Relaxed point defects in In2GeZnN4 (I-4)

Each is one defect in a periodic cell, named by the atoms that it adds and removes. Nearby atoms may have rearranged, and its site needn't be the most stable one. Unless it was free, the lattice is the bulk crystal's, which may come from another functional.

One interstitial N atom (Ge8In16N33Zn8, charge -3), relaxed in r2SCAN:
65
Lattice="-9.5088 0 0 0 -9.5088 0 -4.7544 -4.7544 9.4257" pbc="T T T"
In -0.029 -4.709 0.015
Ge -2.232 -2.514 0.148
N -3.493 -8.267 1.096
N -8.138 -8.238 1.126
N -1.371 -6.243 1.115
N -6.124 -6.039 1.124
N -7.957 -3.463 1.135
N -3.709 -3.447 1.057
N -6.122 -1.164 1.087
N -1.371 -1.012 1.085
N -1.217 -3.612 1.247
In -4.746 -7.11 2.345
Zn -2.353 -4.718 2.303
In -9.524 -2.384 2.326
Zn -7.149 -9.504 2.358
Zn -2.4 -9.458 2.35
In -9.502 -7.143 2.369
Zn -7.128 -4.756 2.366
In -4.85 -2.337 2.35
N -8.402 -10.544 3.607
N -3.653 -10.533 3.584
N -10.631 -8.48 3.62
N -5.87 -8.473 3.579
N -8.397 -5.781 3.631
N -3.618 -5.753 3.578
N -5.887 -3.718 3.622
N -10.601 -3.704 3.863
In -2.391 -11.861 4.737
Ge -9.526 -9.517 4.72
Ge -4.76 -9.505 4.696
In -11.857 -7.096 4.705
In -7.124 -7.145 4.729
Ge -4.744 -4.73 4.701
In -7.164 -2.403 4.738
Ge -9.488 -4.757 4.815
N -5.781 -10.635 5.797
N -8.482 -8.412 5.81
N -3.708 -8.386 5.774
N -5.75 -5.872 5.782
N -10.54 -10.603 5.874
N -10.501 -5.923 5.902
N -8.419 -3.677 5.927
N -3.747 -3.629 5.854
Zn -4.718 -7.118 7.015
In -11.877 -4.753 7.049
Zn -9.503 -11.895 7.069
Zn -4.77 -11.865 7.066
In -11.93 -9.494 7.067
In -7.138 -9.534 7.06
Zn -9.443 -7.166 7.106
In -7.085 -4.862 7.113
N -6.031 -8.105 8.06
N -6.024 -12.916 8.227
N -10.795 -8.141 8.226
N -10.78 -12.908 8.286
N -13.014 -10.855 8.316
N -8.256 -10.88 8.304
N -8.193 -6.179 8.337
N -12.988 -6.094 8.286
In -14.244 -14.215 9.4
Ge -7.147 -11.969 9.41
Ge -11.887 -11.893 9.424
In -9.586 -9.524 9.379
Ge -11.84 -7.112 9.415
In -9.477 -4.801 9.365

One interstitial N atom (Ge8In16N33Zn8, charge +2, atomic moments summing to 0.7 μB), loosely relaxed in r2SCAN:
65
Lattice="-9.5088 0 0 0 -9.5088 0 -4.7544 -4.7544 9.4257" pbc="T T T"
N -3.394 -8.293 1.059
N -8.168 -8.246 1.099
N -6.162 -5.996 1.076
N -1.308 -6.012 1.051
N -8.153 -3.485 1.109
N -3.407 -3.442 1.074
N -6.119 -1.254 1.116
N -1.354 -1.239 1.092
In -4.981 -7.407 2.084
Zn -2.103 -4.544 2.057
Zn -7.18 -9.526 2.333
Zn -2.376 -9.51 2.335
In -9.505 -7.118 2.329
Zn -7.147 -4.749 2.349
In -4.755 -2.358 2.347
In -9.497 -2.342 2.319
N -3.674 -5.682 2.805
N -8.406 -10.52 3.568
N -3.654 -10.508 3.574
N -10.609 -8.494 3.55
N -5.901 -8.469 3.608
N -8.409 -5.762 3.572
N -10.646 -3.711 3.555
N -5.893 -3.701 3.602
N -3.669 -5.777 4.012
In -2.384 -11.852 4.68
In -7.181 -11.838 4.709
Ge -9.502 -9.513 4.696
Ge -4.761 -9.505 4.709
In -7.165 -7.102 4.71
Ge -9.519 -4.736 4.681
In -11.72 -7.307 4.888
Ge -4.959 -4.554 4.942
N -10.543 -10.614 5.81
N -5.807 -10.6 5.818
N -8.502 -8.379 5.815
N -3.75 -8.395 5.848
N -10.535 -5.838 5.828
N -8.522 -3.61 5.806
N -5.845 -5.848 5.893
N -3.735 -3.565 5.87
Zn -9.533 -11.867 7.059
Zn -4.81 -11.821 7.08
In -11.878 -9.532 7.079
In -7.155 -9.487 7.063
Zn -9.501 -7.139 7.069
Zn -4.759 -7.122 7.074
In -11.9 -4.742 7.063
In -7.217 -4.701 7.092
N -10.788 -12.898 8.286
N -6.037 -12.889 8.281
N -13.027 -10.857 8.27
N -8.271 -10.844 8.295
N -10.78 -8.145 8.286
N -6.025 -8.139 8.281
N -13.007 -6.098 8.286
N -8.262 -6.107 8.27
Ge -11.936 -11.886 9.38
Ge -7.146 -11.867 9.391
In -14.23 -9.469 9.364
In -9.52 -9.491 9.417
Ge -11.892 -7.123 9.41
Ge -7.122 -7.091 9.383
In -9.545 -4.805 9.351
In -4.768 -4.738 9.389

One interstitial N atom (Ge8In16N33Zn8, charge -2, atomic moments summing to 0.8 μB), loosely relaxed in r2SCAN:
65
Lattice="-9.5088 0 0 0 -9.5088 0 -4.7544 -4.7544 9.4257" pbc="T T T"
Ge -7.134 -7.133 0
Ge -2.243 -2.482 0.095
N -3.476 -8.27 1.105
N -8.138 -8.237 1.128
N -1.383 -6.193 1.123
N -6.125 -6.029 1.127
N -8.037 -3.463 1.128
N -3.633 -3.48 1.076
N -6.113 -1.202 1.101
N -1.343 -1.048 1.079
N -1.252 -3.6 1.23
Zn -2.389 -9.474 2.348
Zn -2.351 -4.726 2.341
Zn -7.144 -9.511 2.359
In -9.503 -7.138 2.365
In -4.749 -7.116 2.35
Zn -7.142 -4.75 2.361
In -9.542 -2.382 2.359
In -4.813 -2.349 2.356
N -8.4 -10.547 3.607
N -3.644 -10.534 3.586
N -10.626 -8.484 3.608
N -5.871 -8.476 3.582
N -8.398 -5.78 3.624
N -3.615 -5.754 3.576
N -5.886 -3.717 3.606
N -10.611 -3.714 3.831
In -11.899 -11.863 4.747
Ge -9.52 -9.514 4.719
Ge -4.756 -9.504 4.697
In -11.858 -7.107 4.702
In -7.125 -7.142 4.726
Ge -4.747 -4.73 4.696
In -7.156 -2.403 4.738
Ge -9.489 -4.766 4.807
N -5.777 -10.632 5.802
N -8.489 -8.403 5.814
N -3.704 -8.389 5.78
N -5.756 -5.863 5.783
N -3.748 -3.632 5.85
N -10.536 -10.604 5.869
N -10.507 -5.921 5.896
N -8.431 -3.673 5.914
In -7.141 -9.528 7.05
Zn -4.712 -7.108 7.004
In -11.877 -4.752 7.049
Zn -9.506 -11.896 7.069
Zn -4.769 -11.869 7.066
In -11.917 -9.491 7.07
Zn -9.456 -7.163 7.11
In -7.09 -4.842 7.109
N -6.022 -8.102 8.06
N -6.023 -12.908 8.249
N -10.779 -12.91 8.295
N -13.014 -10.853 8.313
N -8.254 -10.876 8.3
N -10.788 -8.151 8.265
N -8.199 -6.168 8.34
N -12.986 -6.092 8.285
In -14.234 -14.212 9.393
Ge -7.154 -11.954 9.414
In -9.565 -9.534 9.388
In -4.801 -9.474 9.413
Ge -11.861 -7.114 9.419
In -9.486 -4.797 9.377

One interstitial Zn atom (Ge8In16N32Zn9, charge +2), relaxed in r2SCAN:
65
Lattice="-9.5088 0 0 0 -9.5088 0 -4.7544 -4.7544 9.4257" pbc="T T T"
In -9.506 -9.511 0.01
Ge -7.109 -7.116 -0.001
Ge -2.392 -2.395 -0.001
N -3.365 -8.3 1.088
N -8.136 -8.22 1.119
N -6.011 -5.99 1.135
N -1.34 -6.025 1.115
N -8.162 -3.484 1.115
N -3.495 -3.517 1.136
N -1.369 -1.289 1.119
N -6.136 -1.208 1.085
Zn -4.752 -4.755 2.197
Zn -7.186 -9.51 2.354
Zn -2.317 -9.511 2.356
In -4.75 -7.383 2.356
In -9.5 -7.145 2.356
Zn -2.219 -4.762 2.357
Zn -7.285 -4.747 2.363
In -9.513 -2.366 2.355
In -4.754 -2.127 2.36
N -8.402 -10.542 3.595
N -3.586 -10.477 3.635
N -10.61 -8.479 3.598
N -5.917 -8.543 3.632
N -8.404 -5.794 3.606
N -3.703 -5.792 3.581
N -10.61 -3.718 3.605
N -5.802 -3.72 3.582
In -11.875 -11.891 4.728
In -7.137 -11.88 4.712
Ge -9.504 -9.511 4.724
In -11.875 -7.138 4.711
In -7.135 -7.13 4.728
Ge -9.506 -4.756 4.723
Ge -4.751 -9.51 4.751
Ge -4.752 -4.757 4.842
N -5.744 -10.671 5.835
N -10.535 -10.619 5.845
N -8.476 -8.401 5.843
N -3.76 -8.349 5.833
N -10.552 -5.857 5.824
N -8.459 -3.654 5.821
N -5.801 -5.878 5.875
N -3.703 -3.634 5.872
Zn -9.501 -11.91 7.023
In -11.932 -9.504 7.026
In -7.08 -9.516 7.026
Zn -9.507 -7.112 7.022
Zn -4.737 -11.898 7.111
Zn -4.766 -7.126 7.111
In -11.875 -4.76 7.103
In -7.137 -4.749 7.103
N -8.194 -10.903 8.233
N -10.82 -8.114 8.232
N -10.754 -12.88 8.298
N -6.001 -12.918 8.32
N -12.979 -10.843 8.321
N -6.036 -8.177 8.321
N -13.012 -6.1 8.318
N -8.258 -6.137 8.298
In -9.507 -9.508 9.069
Ge -7.117 -11.892 9.42
In -4.751 -9.509 9.414
Ge -11.894 -7.127 9.42
In -9.504 -4.754 9.358

One interstitial Ge atom (Ge9In16N32Zn8, charge +4), loosely relaxed in r2SCAN:
65
Lattice="-9.5088 0 0 0 -9.5088 0 -4.7544 -4.7544 9.4257" pbc="T T T"
Ge -2.347 -7.343 0.008
Ge -2.39 -2.146 0
Ge -2.368 -4.742 0.186
N -3.423 -3.485 1.047
N -3.408 -8.29 1.146
N -8.171 -8.245 1.12
N -1.325 -5.996 1.071
N -6.069 -1.252 1.119
N -1.328 -1.202 1.142
N -6.168 -6.059 1.168
N -8.072 -3.432 1.174
Zn -7.123 -9.506 2.352
Zn -2.366 -9.502 2.405
In -9.443 -7.138 2.417
In -4.756 -7.146 2.361
Zn -7.119 -4.748 2.425
In -4.79 -2.362 2.414
In -9.493 -2.349 2.358
Zn -2.351 -4.771 2.784
N -8.376 -10.519 3.576
N -3.619 -10.541 3.581
N -10.621 -8.463 3.581
N -5.871 -8.49 3.575
N -3.673 -5.837 3.642
N -8.39 -5.744 3.609
N -5.846 -3.753 3.608
N -10.569 -3.665 3.639
In -11.888 -11.855 4.74
Ge -9.492 -9.497 4.675
Ge -4.748 -9.511 4.672
In -11.862 -7.155 4.744
In -7.104 -7.109 4.673
In -7.135 -2.389 4.667
Ge -4.751 -4.759 4.752
Ge -9.487 -4.739 4.752
N -5.744 -10.664 5.79
N -10.494 -10.6 5.823
N -3.754 -8.403 5.821
N -8.496 -8.343 5.792
N -10.53 -5.854 5.835
N -8.467 -3.598 5.85
N -3.712 -3.641 5.835
N -5.774 -5.895 5.853
In -7.12 -9.507 6.822
Zn -9.602 -11.931 6.987
Zn -4.735 -11.888 7.038
In -11.88 -9.504 6.978
Zn -9.503 -7.117 7.037
Zn -4.647 -7.081 6.994
In -7.119 -4.743 7.011
In -11.876 -4.749 7.063
N -12.922 -10.912 8.238
N -10.838 -8.086 8.229
N -10.73 -12.906 8.303
N -5.987 -12.935 8.265
N -13.024 -6.097 8.304
N -8.256 -6.058 8.256
N -8.115 -10.673 8.519
N -6.124 -8.327 8.516
In -14.231 -14.248 9.418
Ge -11.873 -11.94 9.422
In -13.889 -9.516 9.42
In -9.865 -9.483 9.408
Ge -11.878 -7.064 9.422
In -9.52 -4.755 9.42

One interstitial Ge atom (Ge9In16N32Zn8, charge +2), loosely relaxed in r2SCAN:
65
Lattice="-9.5088 0 0 0 -9.5088 0 -4.7544 -4.7544 9.4257" pbc="T T T"
Ge -2.483 -7.19 0.032
N -3.319 -3.473 0.983
N -3.479 -8.313 1.124
N -8.141 -8.215 1.122
N -6.094 -6.007 1.12
Ge -1.596 -4.334 1.15
N -7.99 -3.388 1.114
N -6.011 -1.218 1.135
N -1.353 -1.2 1.051
N -1.684 -6.162 1.398
Zn -2.382 -9.505 2.341
Zn -7.111 -4.744 2.344
In -9.487 -2.349 2.272
Zn -7.108 -9.499 2.35
In -4.8 -7.186 2.358
In -9.488 -7.12 2.359
In -4.691 -2.378 2.353
Zn -2.409 -5.034 3.227
N -8.391 -10.546 3.526
N -3.628 -10.52 3.598
N -10.613 -8.503 3.563
N -5.893 -8.497 3.63
N -8.377 -5.757 3.577
N -10.612 -3.695 3.647
N -5.833 -3.726 3.56
N -3.836 -5.991 3.835
In -7.123 -2.364 4.643
Ge -9.476 -9.522 4.656
Ge -4.773 -9.528 4.728
In -7.13 -7.121 4.733
Ge -9.448 -4.756 4.743
In -2.4 -11.837 4.753
In -11.87 -7.298 4.81
Ge -4.844 -4.735 4.792
N -5.798 -10.653 5.823
N -10.476 -10.643 5.786
N -8.492 -8.405 5.796
N -10.547 -5.869 5.79
N -8.469 -3.587 5.807
N -3.752 -3.622 5.839
N -3.748 -8.466 5.921
N -5.862 -5.818 5.896
In -11.748 -9.536 7.02
In -7.157 -9.538 7.022
Zn -9.489 -7.127 7.003
Zn -4.727 -7.041 6.991
In -11.879 -4.734 7.031
Zn -9.497 -11.879 7.057
Zn -4.769 -11.851 7.08
In -7.139 -4.631 7.083
N -6.067 -8.082 8.165
N -8.304 -6.014 8.208
N -10.794 -12.874 8.265
N -8.25 -10.855 8.316
N -12.957 -10.844 8.26
N -10.719 -8.13 8.276
N -12.96 -6.089 8.298
N -6.01 -12.84 8.362
In -13.869 -9.141 9.052
Ge -7.133 -6.945 9.262
In -14.219 -14.216 9.401
In -9.549 -14.222 9.374
Ge -11.874 -11.866 9.423
In -9.53 -9.521 9.402
Ge -11.759 -7.042 9.413

One interstitial Ge atom (Ge9In16N32Zn8, charge +3, atomic moments summing to 0.7 μB), loosely relaxed in r2SCAN:
65
Lattice="-9.5088 0 0 0 -9.5088 0 -4.7544 -4.7544 9.4257" pbc="T T T"
In -4.762 -9.474 -0.001
Ge -7.079 -2.325 0.002
N -1.249 -6.056 0.917
N -3.512 -3.4 0.949
Ge -1.877 -4.317 0.989
N -8.153 -8.219 1.116
N -3.381 -8.229 1.102
N -6.129 -6.014 1.101
N -8.072 -3.454 1.139
N -6.053 -1.241 1.128
N -1.381 -1.181 1.092
Zn -7.118 -9.493 2.338
In -4.773 -7.148 2.31
In -9.509 -2.343 2.292
Zn -2.381 -9.465 2.366
In -9.481 -7.113 2.374
Zn -7.101 -4.755 2.383
In -4.772 -2.364 2.414
Zn -2.394 -4.752 3.343
N -8.393 -10.523 3.529
N -3.635 -10.501 3.593
N -10.609 -8.469 3.579
N -5.867 -8.472 3.573
N -8.38 -5.755 3.596
N -5.864 -3.746 3.619
N -3.751 -5.909 3.71
N -10.526 -3.589 3.742
In -7.147 -11.851 4.67
Ge -9.462 -9.498 4.676
Ge -4.783 -9.497 4.707
In -7.12 -7.139 4.696
In -11.905 -11.761 4.803
In -11.883 -7.242 4.78
Ge -4.826 -4.775 4.791
Ge -9.427 -4.749 4.777
N -10.463 -10.593 5.824
N -5.792 -10.62 5.82
N -8.461 -8.384 5.823
N -10.552 -5.86 5.793
N -3.714 -3.658 5.805
N -8.451 -3.589 5.837
N -3.773 -8.424 5.89
N -5.806 -5.917 5.9
Zn -4.76 -11.891 7.01
In -11.802 -9.488 7.002
Zn -9.52 -7.13 7.008
In -7.113 -4.688 7.023
Zn -9.508 -11.888 7.056
In -7.143 -9.53 7.051
Zn -4.699 -7.111 7.089
In -11.881 -4.761 7.062
N -12.878 -10.953 8.158
N -8.308 -6.006 8.186
N -10.747 -12.933 8.278
N -5.985 -12.907 8.26
N -8.262 -10.85 8.299
N -10.779 -8.113 8.267
N -13.005 -6.1 8.326
N -6.121 -8.305 8.586
Ge -7.158 -11.947 9.326
In -13.833 -9.529 9.278
In -9.615 -9.542 9.335
Ge -7.204 -6.867 9.325
In -14.238 -14.213 9.412
Ge -11.845 -11.933 9.4

One interstitial In atom (Ge8In17N32Zn8, charge +3), loosely relaxed in r2SCAN:
65
Lattice="-9.5088 0 0 0 -9.5088 0 -4.7544 -4.7544 9.4257" pbc="T T T"
Ge -7.124 -7.137 0.048
In -9.502 -4.722 0.041
In -9.512 -0.031 0.041
In -4.766 -9.451 0.139
Ge -2.378 -7.125 0.051
In -4.736 -4.81 0.137
Ge -7.158 -2.384 0.128
Ge -2.35 -2.376 0.123
N -8.12 -8.299 1.149
N -1.384 -5.96 1.15
N -3.373 -8.222 1.206
N -6.134 -6.035 1.203
N -8.172 -3.512 1.219
N -3.408 -3.486 1.194
N -6.098 -1.268 1.191
N -1.34 -1.241 1.213
In -9.508 -7.133 2.168
Zn -7.129 -9.522 2.42
Zn -2.386 -9.504 2.413
In -4.756 -7.131 2.386
Zn -7.122 -4.761 2.415
Zn -2.378 -4.743 2.421
In -9.511 -2.375 2.405
In -4.753 -2.376 2.425
N -8.373 -10.567 3.644
N -5.825 -8.525 3.624
N -3.685 -5.736 3.623
N -10.648 -3.694 3.644
N -3.623 -10.529 3.65
N -10.593 -8.454 3.703
N -8.424 -5.809 3.707
N -5.887 -3.731 3.652
Zn -9.505 -7.131 4.727
In -11.914 -11.883 4.773
In -7.103 -11.883 4.773
Ge -9.508 -9.673 4.776
Ge -4.752 -9.556 4.779
In -6.877 -7.123 4.766
In -2.622 -7.141 4.758
Ge -4.753 -4.706 4.779
Ge -9.51 -4.59 4.775
N -10.55 -10.663 5.927
N -5.78 -10.64 5.906
N -8.451 -8.422 5.872
N -3.778 -8.43 5.94
N -10.57 -5.842 5.872
N -5.724 -5.829 5.944
N -8.467 -3.6 5.924
N -3.727 -3.619 5.904
In -11.919 -9.557 7.14
In -7.097 -4.706 7.141
Zn -9.503 -11.883 7.171
Zn -4.754 -11.885 7.15
In -7.08 -9.542 7.173
Zn -4.749 -7.131 7.181
In -11.936 -4.714 7.175
In -9.508 -7.129 7.36
N -10.756 -12.914 8.368
N -5.998 -12.898 8.387
N -13.018 -10.873 8.386
N -8.253 -10.853 8.37
N -6.032 -8.127 8.375
N -12.977 -6.134 8.377
N -10.833 -8.251 8.462
N -8.183 -6.013 8.46

One interstitial In atom (Ge8In17N32Zn8, charge +1), loosely relaxed in r2SCAN:
65
Lattice="-9.5088 0 0 0 -9.5088 0 -4.7544 -4.7544 9.4257" pbc="T T T"
N -8.164 -8.26 1.111
N -3.361 -8.31 1.074
N -1.333 -6.036 1.105
N -8.168 -3.478 1.112
N -1.338 -1.25 1.11
N -6.141 -1.197 1.075
N -6.117 -6.117 1.159
N -3.378 -3.4 1.154
In -4.744 -4.759 2.135
In -9.498 -7.166 2.348
In -9.51 -2.34 2.348
Zn -7.203 -9.518 2.353
Zn -2.301 -9.502 2.35
In -4.771 -7.475 2.367
Zn -7.369 -4.767 2.361
Zn -2.115 -4.748 2.356
In -4.732 -2.04 2.363
N -8.407 -10.538 3.609
N -10.605 -8.48 3.602
N -8.425 -5.812 3.622
N -3.703 -5.822 3.65
N -10.585 -3.695 3.618
N -5.806 -3.692 3.643
N -3.563 -10.439 3.661
N -5.945 -8.579 3.661
In -11.877 -11.889 4.734
In -7.149 -11.863 4.726
Ge -9.508 -9.509 4.729
In -11.864 -7.158 4.731
In -7.137 -7.129 4.737
Ge -9.507 -4.754 4.733
Ge -4.753 -9.508 4.777
Ge -4.755 -4.758 4.899
N -5.74 -10.674 5.841
N -3.766 -8.346 5.846
N -10.542 -5.862 5.82
N -8.472 -3.645 5.819
N -10.54 -10.611 5.853
N -8.476 -8.408 5.853
N -5.815 -5.884 5.899
N -3.692 -3.628 5.894
Zn -9.523 -11.921 7.012
In -11.961 -9.517 7.025
In -7.053 -9.502 7.023
Zn -9.491 -7.098 7.013
Zn -4.752 -11.898 7.104
Zn -4.758 -7.124 7.11
In -11.868 -4.783 7.09
In -7.146 -4.721 7.09
N -8.178 -10.92 8.191
N -10.839 -8.097 8.193
N -10.766 -12.898 8.278
N -6.005 -12.913 8.312
N -13 -10.864 8.309
N -6.011 -8.166 8.313
N -13.008 -6.106 8.312
N -8.24 -6.123 8.275
In -9.507 -9.505 8.943
In -9.504 -4.756 9.333
Ge -11.908 -11.923 9.402
Ge -7.121 -11.893 9.41
In -4.748 -9.512 9.403
Ge -11.894 -7.125 9.414
Ge -7.101 -7.098 9.4
In -4.753 -4.753 9.416

One interstitial In atom (Ge8In17N32Zn8, charge +2, atomic moments summing to 0.7 μB), loosely relaxed in r2SCAN:
65
Lattice="-9.5088 0 0 0 -9.5088 0 -4.7544 -4.7544 9.4257" pbc="T T T"
N -3.362 -8.313 1.078
N -8.154 -8.248 1.11
N -1.33 -6.036 1.107
N -8.171 -3.476 1.112
N -1.348 -1.262 1.108
N -6.141 -1.194 1.076
N -6.096 -6.093 1.157
N -3.403 -3.419 1.156
In -4.746 -4.757 2.125
Zn -7.205 -9.516 2.354
Zn -2.298 -9.505 2.352
In -4.767 -7.487 2.372
In -9.498 -7.168 2.352
Zn -7.385 -4.767 2.359
Zn -2.106 -4.747 2.355
In -9.513 -2.341 2.351
In -4.737 -2.025 2.37
N -8.407 -10.538 3.606
N -10.606 -8.481 3.604
N -8.424 -5.813 3.624
N -3.711 -5.824 3.631
N -10.588 -3.697 3.622
N -5.797 -3.692 3.626
N -3.559 -10.441 3.665
N -5.947 -8.577 3.665
In -11.873 -11.889 4.739
In -7.148 -11.865 4.721
Ge -9.506 -9.51 4.732
In -11.863 -7.155 4.725
In -7.14 -7.13 4.743
Ge -9.506 -4.755 4.734
Ge -4.752 -9.508 4.777
Ge -4.753 -4.758 4.893
N -5.737 -10.679 5.84
N -3.768 -8.338 5.843
N -10.549 -5.859 5.82
N -8.463 -3.649 5.818
N -10.537 -10.61 5.858
N -8.477 -8.409 5.857
N -5.813 -5.881 5.895
N -3.693 -3.63 5.891
Zn -9.515 -11.925 7.01
In -11.962 -9.513 7.019
In -7.051 -9.507 7.018
Zn -9.496 -7.096 7.011
Zn -4.747 -11.901 7.11
Zn -4.76 -7.12 7.114
In -11.87 -4.779 7.096
In -7.143 -4.727 7.097
N -8.173 -10.922 8.199
N -10.843 -8.094 8.198
N -10.762 -12.893 8.281
N -6.003 -12.916 8.316
N -12.993 -10.857 8.313
N -6.019 -8.168 8.314
N -13.01 -6.102 8.317
N -8.247 -6.128 8.279
In -9.508 -9.506 8.9
In -9.504 -4.756 9.332
Ge -11.897 -11.913 9.401
Ge -7.116 -11.898 9.417
In -4.749 -9.51 9.402
Ge -11.897 -7.122 9.419
Ge -7.112 -7.109 9.4
In -4.753 -4.754 9.423

N in place of one Zn atom (Ge8In16N33Zn7, charge +1), loosely relaxed in r2SCAN:
64
Lattice="-9.5088 0 0 0 -9.5088 0 -4.7544 -4.7544 9.4257" pbc="T T T"
In -0.04 -9.503 0.043
Ge -7.13 -7.117 0.011
Ge -7.145 -2.398 0.042
Ge -2.376 -2.368 0.007
In -4.749 -0.03 0.012
N -8.144 -8.253 1.126
N -3.397 -8.238 1.134
N -6.096 -6.006 1.113
N -1.345 -6.014 1.117
N -3.385 -3.496 1.135
N -6.12 -1.265 1.141
N -8.189 -3.507 1.158
N -1.349 -1.267 1.16
Zn -2.391 -9.523 2.339
In -9.503 -7.133 2.331
In -4.772 -7.131 2.321
Zn -2.369 -4.766 2.331
Zn -7.089 -4.736 2.31
In -9.514 -2.366 2.347
In -4.746 -2.382 2.345
Zn -7.128 -9.514 2.36
N -8.396 -10.563 3.58
N -3.638 -10.542 3.601
N -10.603 -8.485 3.58
N -5.847 -8.489 3.579
N -8.352 -5.804 3.568
N -3.619 -5.776 3.595
N -10.633 -3.758 3.619
N -5.858 -3.733 3.6
Ge -9.299 -4.597 4.542
In -2.531 -7.305 4.556
In -11.879 -11.867 4.727
In -7.089 -11.845 4.706
Ge -9.485 -9.524 4.705
Ge -4.774 -9.535 4.715
In -7.095 -7.149 4.726
Ge -4.749 -4.763 4.714
N -8.423 -8.428 5.73
N -10.523 -10.625 5.831
N -5.759 -5.874 5.833
N -8.456 -3.633 5.845
N -3.706 -3.648 5.824
N -5.784 -10.62 5.865
N -3.755 -8.423 5.855
N -10.39 -6.063 6.003
N -9.799 -6.802 6.689
Zn -9.506 -11.872 7.076
Zn -4.766 -11.876 7.085
In -11.867 -9.507 7.082
In -7.174 -9.462 7.081
Zn -4.765 -7.145 7.082
In -7.107 -4.784 7.09
In -12.04 -4.663 7.233
N -10.752 -12.911 8.313
N -6.006 -12.9 8.307
N -12.999 -10.88 8.297
N -8.251 -10.86 8.302
N -6.016 -8.152 8.314
N -13.035 -6.13 8.341
N -10.875 -8.224 8.392
N -8.167 -6.012 8.394
Ge -7.134 -11.883 9.424
In -9.496 -9.463 9.389
In -4.751 -9.512 9.408

N in place of one Zn atom (Ge8In16N33Zn7, charge +3), loosely relaxed in r2SCAN:
64
Lattice="-9.5088 0 0 0 -9.5088 0 -4.7544 -4.7544 9.4257" pbc="T T T"
Ge -7.15 -7.145 0
In -9.478 -4.786 0.041
Ge -7.15 -2.418 0.033
Ge -2.299 -2.552 0.081
N -3.454 -8.313 1.032
N -8.174 -8.277 1.111
N -6.12 -6.052 1.14
N -1.39 -6.032 1.109
N -3.433 -3.528 1.131
N -6.105 -1.267 1.124
N -1.426 -1.263 1.087
N -8.218 -3.463 1.206
Zn -7.133 -9.496 2.34
Zn -2.465 -9.52 2.322
In -4.74 -7.159 2.331
In -9.518 -7.139 2.311
Zn -7.1 -4.735 2.316
Zn -2.377 -4.808 2.376
In -9.551 -2.351 2.411
In -4.755 -2.367 2.367
N -10.689 -8.446 3.54
N -3.645 -10.538 3.626
N -8.433 -10.43 3.648
N -5.881 -8.501 3.605
N -8.38 -5.797 3.554
N -3.614 -5.81 3.631
N -5.864 -3.725 3.608
N -10.649 -3.775 3.659
In -7.031 -7.048 4.62
In -7.118 -11.826 4.685
Ge -9.675 -9.486 4.663
Ge -4.759 -9.508 4.742
In -11.9 -7.18 4.748
Ge -9.39 -4.716 4.658
Ge -4.73 -4.746 4.719
In -11.9 -11.883 4.761
N -5.764 -5.861 5.849
N -8.48 -3.585 5.801
N -10.545 -10.567 5.866
N -5.835 -10.576 5.87
N -3.745 -8.393 5.859
N -3.687 -3.681 5.87
N -10.196 -6.103 6.008
N -8.663 -7.917 6.062
N -9.174 -6.805 6.655
In -7.104 -4.68 6.983
Zn -9.519 -11.865 7.065
Zn -4.76 -11.89 7.081
In -11.914 -9.478 7.132
In -7.173 -9.45 7.11
Zn -4.744 -7.129 7.076
In -11.87 -4.813 7.125
N -8.59 -6.268 7.745
N -10.789 -12.896 8.261
N -6.054 -12.945 8.302
N -13.036 -10.892 8.312
N -8.272 -10.841 8.283
N -5.984 -8.174 8.309
N -13.009 -6.133 8.322
N -10.854 -8.211 8.395
In -9.6 -4.786 9.349
Ge -7.165 -11.889 9.399
In -9.566 -9.511 9.4
In -4.766 -4.772 9.409

N in place of one Zn atom (Ge8In16N33Zn7, charge -1), loosely relaxed in r2SCAN:
64
Lattice="-9.5088 0 0 0 -9.5088 0 -4.7544 -4.7544 9.4257" pbc="T T T"
In -9.502 -9.507 0.011
In -9.473 -4.761 0.026
In -4.706 -4.723 0.014
Ge -2.343 -2.363 0.027
Ge -7.135 -2.405 0.093
N -8.134 -8.245 1.113
N -3.445 -8.231 1.088
N -6.086 -6.03 1.112
N -1.344 -6.013 1.138
N -8.187 -3.481 1.232
N -3.355 -3.483 1.174
N -1.31 -1.259 1.163
N -6.115 -1.242 1.182
Zn -2.454 -9.54 2.26
In -4.792 -7.153 2.341
In -9.478 -7.126 2.346
Zn -7.075 -4.752 2.346
Zn -7.126 -9.481 2.372
Zn -2.351 -4.759 2.373
In -9.521 -2.365 2.419
In -4.741 -2.377 2.367
N -10.714 -8.518 3.427
N -3.64 -10.537 3.618
N -5.881 -8.484 3.644
N -8.301 -5.798 3.56
N -3.664 -5.769 3.581
N -5.852 -3.709 3.63
N -8.393 -10.474 3.652
N -10.61 -3.754 3.662
Ge -9.668 -9.523 4.618
In -2.5 -7.247 4.572
Ge -9.379 -4.754 4.663
Ge -4.741 -4.742 4.746
In -11.902 -11.896 4.763
In -7.112 -11.848 4.765
Ge -4.767 -9.535 4.756
In -7.096 -7.134 4.831
N -9.061 -7.916 5.492
N -10.562 -10.595 5.847
N -10.401 -5.959 5.778
N -8.456 -3.635 5.845
N -5.767 -10.632 5.891
N -3.75 -8.398 5.853
N -5.745 -5.836 5.885
N -3.666 -3.694 5.886
N -10.151 -7.337 5.987
In -7.193 -9.328 7.018
Zn -9.488 -11.856 7.076
Zn -4.726 -11.882 7.11
In -11.832 -9.393 7.12
Zn -4.756 -7.14 7.115
In -11.828 -4.868 7.096
In -7.137 -4.769 7.127
N -10.752 -12.935 8.274
N -6.001 -12.895 8.326
N -12.969 -10.849 8.302
N -8.216 -10.815 8.28
N -5.965 -8.159 8.375
N -12.985 -6.132 8.35
N -8.177 -6.103 8.361
N -10.83 -8.226 8.512
Ge -11.861 -11.889 9.405
Ge -7.133 -11.864 9.422
In -9.502 -4.824 9.386
